Relaxed structures: P-6m2 TaN(10-10) on R3m InGaZnO4(11-20)

12 cells of TaN(10-10) on 2 of InGaZnO4(11-20), with [1-210] along [1-10-1]; the film is strained by +0.9% and −3.8% in the plane and +0.7% along its normal. The learned potential PET-MAD placed the film on the substrate, for up to three pairs of terminations. DFT then relaxed up to 6 Å on each side of the interface, with the rest of the substrate held and the rest of the film rigid, and the same atoms of each slab alone.

The interface (22 Ga, 22 In, 60 N, 88 O, 60 Ta and 22 Zn atoms), relaxed in r2SCAN+rVV10:
274
Lattice="1.911 8.5737 0 -11.4659 0 0 0 0 43.2" pbc="T T F"
O -7.577 4.18 6.546
O -1.844 4.18 6.546
O -7.63 7.833 6.576
O -1.897 7.833 6.576
O -5.42 2.14 6.657
O 0.313 2.14 6.657
O -9.683 5.733 6.689
O -3.95 5.733 6.689
In -9.531 3.436 6.804
In -3.798 3.436 6.804
Ga -7.837 6.018 6.818
Ga -2.104 6.018 6.818
Zn -11.1 0.28 6.915
Zn -5.367 0.28 6.915
O -8.553 2 8.217
O -2.82 2 8.217
In -6.665 3.05 8.218
In -0.932 3.05 8.218
O -4.706 8.067 8.185
O 1.027 8.067 8.185
Zn -6.638 8.566 8.199
Zn -0.905 8.566 8.199
Ga -4.809 6.088 8.299
Ga 0.924 6.088 8.299
O -6.696 6.097 8.362
O -0.963 6.097 8.362
O -4.853 4.138 8.53
O 0.88 4.138 8.53
O -5.755 1.94 9.947
O -0.022 1.94 9.947
O -7.678 4.095 9.941
O -1.945 4.095 9.941
O -7.597 8.072 9.911
O -1.864 8.072 9.911
In -9.554 2.963 9.974
In -3.821 2.963 9.974
Ga -7.65 6.053 9.978
Ga -1.917 6.053 9.978
O -9.55 6.177 9.956
O -3.817 6.177 9.956
Zn -9.534 8.552 9.967
Zn -3.801 8.552 9.967
Zn -8.599 0.006 11.603
Zn -2.867 0.006 11.603
O -8.599 1.974 11.603
O -2.867 1.974 11.603
In -6.688 3.033 11.603
In -0.956 3.033 11.603
O -10.51 4.107 11.603
O -4.777 4.107 11.603
O -6.688 6.074 11.603
Ga -4.777 6.055 11.603
O -0.956 6.074 11.603
Ga 0.956 6.055 11.603
O -4.777 8.024 11.603
O 0.956 8.024 11.603
Zn -5.733 0.006 13.258
Zn 0 0.006 13.258
O -5.733 1.974 13.258
O 0 1.974 13.258
In -9.555 3.033 13.258
In -3.822 3.033 13.258
O -7.644 4.107 13.258
O -1.911 4.107 13.258
O -9.555 6.074 13.258
Ga -7.644 6.055 13.258
O -3.822 6.074 13.258
Ga -1.911 6.055 13.258
O -7.644 8.024 13.258
O -1.911 8.024 13.258
Zn -8.599 0.006 14.913
Zn -2.867 0.006 14.913
O -8.599 1.974 14.913
O -2.867 1.974 14.913
In -6.688 3.033 14.913
In -0.956 3.033 14.913
O -10.51 4.107 14.913
O -4.777 4.107 14.913
O -6.688 6.074 14.913
Ga -4.777 6.055 14.913
O -0.956 6.074 14.913
Ga 0.956 6.055 14.913
O -4.777 8.024 14.913
O 0.956 8.024 14.913
Zn -5.733 0.006 16.568
Zn 0 0.006 16.568
O -5.733 1.974 16.568
O 0 1.974 16.568
In -9.555 3.033 16.568
In -3.822 3.033 16.568
O -7.644 4.107 16.568
O -1.911 4.107 16.568
O -9.555 6.074 16.568
Ga -7.644 6.055 16.568
O -3.822 6.074 16.568
Ga -1.911 6.055 16.568
O -7.644 8.024 16.568
O -1.911 8.024 16.568
Zn -8.599 0.006 18.223
Zn -2.867 0.006 18.223
O -8.599 1.974 18.223
O -2.867 1.974 18.223
In -6.688 3.033 18.223
In -0.956 3.033 18.223
O -10.51 4.107 18.223
O -4.777 4.107 18.223
O -6.688 6.074 18.223
Ga -4.777 6.055 18.223
O -0.956 6.074 18.223
Ga 0.956 6.055 18.223
O -4.777 8.024 18.223
O 0.956 8.024 18.223
Zn -11.422 0.028 19.811
Zn -5.696 0.057 19.828
O -1.933 4.094 19.836
O -9.525 6.109 19.839
Ga -1.927 6.061 19.829
O -5.704 2.015 19.879
O 0.011 1.981 19.911
In -9.52 3.001 19.879
In -3.811 3.043 19.899
O -7.633 4.078 19.925
Ga -7.623 6.045 19.863
O -3.817 6.045 19.866
O -1.886 8.036 19.889
O -7.609 8.071 19.922
O -10.539 4.082 21.431
O -6.631 6.037 21.438
O -0.906 6.002 21.404
O -4.762 8.078 21.42
In -0.958 3.147 21.53
Ga -4.761 6.073 21.54
Ga 0.969 6.079 21.472
Zn -8.493 0.091 21.566
O -2.742 1.952 21.585
O -4.681 4.09 21.633
O 1.058 8.062 21.555
Zn -0.885 8.567 21.551
O -8.537 2.093 21.707
In -6.56 3.012 21.667
Zn -11.087 0.093 22.85
O -5.494 1.764 23.039
O -9.482 5.817 22.977
Ga -2.039 6.025 22.981
Zn -3.567 8.422 23.001
In -9.295 3.597 23.09
O -1.996 4.154 23.111
Ga -7.629 6.083 23.062
O -3.865 6.347 23.134
In -3.755 2.901 23.248
O -1.654 7.846 23.169
O -7.485 7.909 23.205
O 0.327 2.076 23.27
O -7.327 4.285 23.414
Ta 0.36 2.284 25.164
N -9.357 3.432 25.423
N -10.031 0.607 25.62
N -1.259 1.263 25.597
N -3.88 2.083 25.559
N -0.55 4.12 25.622
N -8.703 6.311 25.61
N 0.061 6.99 25.641
N -6.651 2.712 25.718
N -3.27 4.851 25.7
N -5.998 5.603 25.664
N -2.669 7.723 25.692
N -5.376 8.487 25.677
Ta -7.657 4.507 26.209
Ta -2.905 0.206 26.265
Ta -5.626 0.968 26.268
Ta -8.357 1.667 26.348
Ta -4.966 3.819 26.317
Ta 1.083 5.252 26.257
Ta -1.62 5.945 26.32
Ta -4.328 6.666 26.288
Ta -7.036 7.378 26.276
Ta 1.717 8.052 26.293
Ta -2.195 3.092 26.386
N -4.248 0.597 28.007
N -6.966 1.305 28.038
N -3.607 3.443 28.043
N -6.324 4.165 28.028
N -9.054 4.844 27.97
N -0.253 5.566 28.016
N -2.978 6.308 28.042
N -5.687 7.02 28.024
N -8.397 7.742 28.009
N 0.392 8.456 28.01
N -9.619 1.995 28.105
N -0.959 2.752 28.129
Ta -8.63 0.231 28.895
Ta 0.139 0.975 28.889
Ta -2.582 1.656 28.899
Ta -5.288 2.373 28.884
Ta -7.991 3.089 28.889
Ta 0.757 3.768 28.884
Ta -1.941 4.517 28.909
Ta -4.652 5.236 28.887
Ta -7.364 5.938 28.869
Ta 1.404 6.652 28.866
Ta -1.298 7.381 28.883
Ta -4.009 8.093 28.88
N -9.984 0.587 30.591
N -1.225 1.301 30.591
N -3.933 2.016 30.591
N -6.64 2.73 30.591
N -9.347 3.445 30.591
N -0.588 4.159 30.591
N -3.296 4.873 30.591
N -6.003 5.588 30.591
N -8.71 6.302 30.591
N 0.049 7.017 30.591
N -2.659 7.731 30.591
N -5.366 8.446 30.591
Ta -2.898 0.229 31.448
Ta -5.605 0.943 31.448
Ta -8.312 1.658 31.448
Ta 0.447 2.372 31.448
Ta -2.261 3.087 31.448
Ta -4.968 3.801 31.448
Ta -7.675 4.516 31.448
Ta 1.083 5.23 31.448
Ta -1.624 5.945 31.448
Ta -4.331 6.659 31.448
Ta -7.038 7.373 31.448
Ta 1.72 8.088 31.448
N -4.253 0.585 33.138
N -6.96 1.299 33.138
N -9.667 2.013 33.138
N -0.908 2.728 33.138
N -3.616 3.442 33.138
N -6.323 4.157 33.138
N -9.03 4.871 33.138
N -0.271 5.586 33.138
N -2.979 6.3 33.138
N -5.686 7.015 33.138
N -8.393 7.729 33.138
N 0.366 8.444 33.138
Ta -8.629 0.228 33.995
Ta 0.129 0.942 33.995
Ta -2.578 1.657 33.995
Ta -5.285 2.371 33.995
Ta -7.992 3.086 33.995
Ta 0.766 3.8 33.995
Ta -1.941 4.515 33.995
Ta -4.648 5.229 33.995
Ta -7.355 5.944 33.995
Ta 1.403 6.658 33.995
Ta -1.304 7.372 33.995
Ta -4.011 8.087 33.995
N -9.984 0.589 35.683
N -1.225 1.303 35.683
N -3.933 2.018 35.683
N -6.64 2.732 35.683
N -9.347 3.447 35.683
N -0.588 4.161 35.683
N -3.296 4.875 35.683
N -6.003 5.59 35.683
N -8.71 6.304 35.683
N 0.049 7.019 35.683
N -2.659 7.733 35.683
N -5.366 8.448 35.683
Ta -2.896 0.23 36.546
Ta -5.603 0.945 36.546
Ta -8.31 1.659 36.546
Ta 0.448 2.374 36.546
Ta -2.259 3.088 36.546
Ta -4.966 3.803 36.546
Ta -7.673 4.517 36.546
Ta 1.085 5.232 36.546
Ta -1.622 5.946 36.546
Ta -4.329 6.66 36.546
Ta -7.036 7.375 36.546
Ta 1.722 8.089 36.546

The strained slab of P-6m2 TaN(10-10) alone (60 N and 60 Ta atoms), relaxed in r2SCAN+rVV10:
120
Lattice="1.911 8.5737 0 -11.4659 0 0 0 0 24" pbc="T T F"
N -9.843 0.567 6.551
N -1.084 1.281 6.551
N -3.791 1.996 6.551
N -6.499 2.71 6.551
N -9.206 3.425 6.551
N -0.447 4.139 6.551
N -3.154 4.854 6.551
N -5.862 5.568 6.551
N -8.569 6.283 6.551
N 0.19 6.997 6.551
N -2.517 7.712 6.551
N -5.225 8.426 6.551
Ta -2.756 0.21 7.168
Ta -5.463 0.924 7.168
Ta -8.171 1.639 7.168
Ta -10.878 2.353 7.168
Ta -2.119 3.068 7.168
Ta -4.827 3.782 7.168
Ta -7.534 4.497 7.168
Ta -10.241 5.211 7.168
Ta -1.482 5.926 7.168
Ta -4.189 6.64 7.168
Ta -6.897 7.354 7.168
Ta -9.604 8.069 7.168
N -4.11 0.567 8.922
N -6.817 1.281 8.922
N -9.525 1.996 8.922
N -0.766 2.71 8.922
N -3.473 3.425 8.922
N -6.18 4.139 8.922
N -8.888 4.854 8.922
N -0.129 5.568 8.922
N -2.836 6.282 8.922
N -5.543 6.997 8.922
N -8.251 7.712 8.922
N 0.508 8.426 8.922
Ta -8.49 0.21 9.779
Ta -11.197 0.924 9.779
Ta -2.438 1.639 9.779
Ta -5.145 2.353 9.779
Ta -7.853 3.068 9.779
Ta -10.56 3.782 9.779
Ta -1.801 4.497 9.779
Ta -4.508 5.211 9.779
Ta -7.216 5.926 9.779
Ta -9.923 6.64 9.779
Ta -1.164 7.355 9.779
Ta -3.871 8.069 9.779
N -9.843 0.568 11.488
N -1.084 1.282 11.488
N -3.792 1.997 11.488
N -6.499 2.711 11.488
N -9.206 3.426 11.488
N -0.447 4.14 11.488
N -3.155 4.855 11.488
N -5.862 5.569 11.488
N -8.569 6.284 11.488
N 0.19 6.998 11.488
N -2.518 7.713 11.488
N -5.225 8.427 11.488
Ta -2.757 0.21 12.345
Ta -5.464 0.924 12.345
Ta -8.171 1.639 12.345
Ta -10.878 2.353 12.345
Ta -2.12 3.068 12.345
Ta -4.827 3.782 12.345
Ta -7.534 4.497 12.345
Ta -10.241 5.211 12.345
Ta -1.483 5.926 12.345
Ta -4.19 6.64 12.345
Ta -6.897 7.355 12.345
Ta -9.604 8.069 12.345
N -4.112 0.566 14.036
N -6.819 1.28 14.036
N -9.526 1.994 14.036
N -0.767 2.709 14.036
N -3.475 3.424 14.036
N -6.182 4.138 14.036
N -8.889 4.852 14.036
N -0.13 5.567 14.036
N -2.838 6.281 14.036
N -5.545 6.996 14.036
N -8.252 7.71 14.036
N 0.507 8.425 14.036
Ta -8.488 0.209 14.893
Ta -11.196 0.923 14.893
Ta -2.437 1.638 14.893
Ta -5.144 2.352 14.893
Ta -7.851 3.067 14.893
Ta -10.559 3.781 14.893
Ta -1.8 4.496 14.893
Ta -4.507 5.21 14.893
Ta -7.214 5.925 14.893
Ta -9.922 6.639 14.893
Ta -1.163 7.354 14.893
Ta -3.87 8.068 14.893
N -9.843 0.57 16.581
N -1.084 1.284 16.581
N -3.792 1.999 16.581
N -6.499 2.713 16.581
N -9.206 3.428 16.581
N -0.447 4.142 16.581
N -3.155 4.857 16.581
N -5.862 5.571 16.581
N -8.569 6.286 16.581
N 0.19 7 16.581
N -2.518 7.715 16.581
N -5.225 8.429 16.581
Ta -2.755 0.211 17.444
Ta -5.462 0.926 17.444
Ta -8.169 1.64 17.444
Ta -10.877 2.355 17.444
Ta -2.118 3.069 17.444
Ta -4.825 3.784 17.444
Ta -7.532 4.498 17.444
Ta -10.24 5.213 17.444
Ta -1.481 5.927 17.444
Ta -4.188 6.642 17.444
Ta -6.895 7.356 17.444
Ta -9.603 8.071 17.444
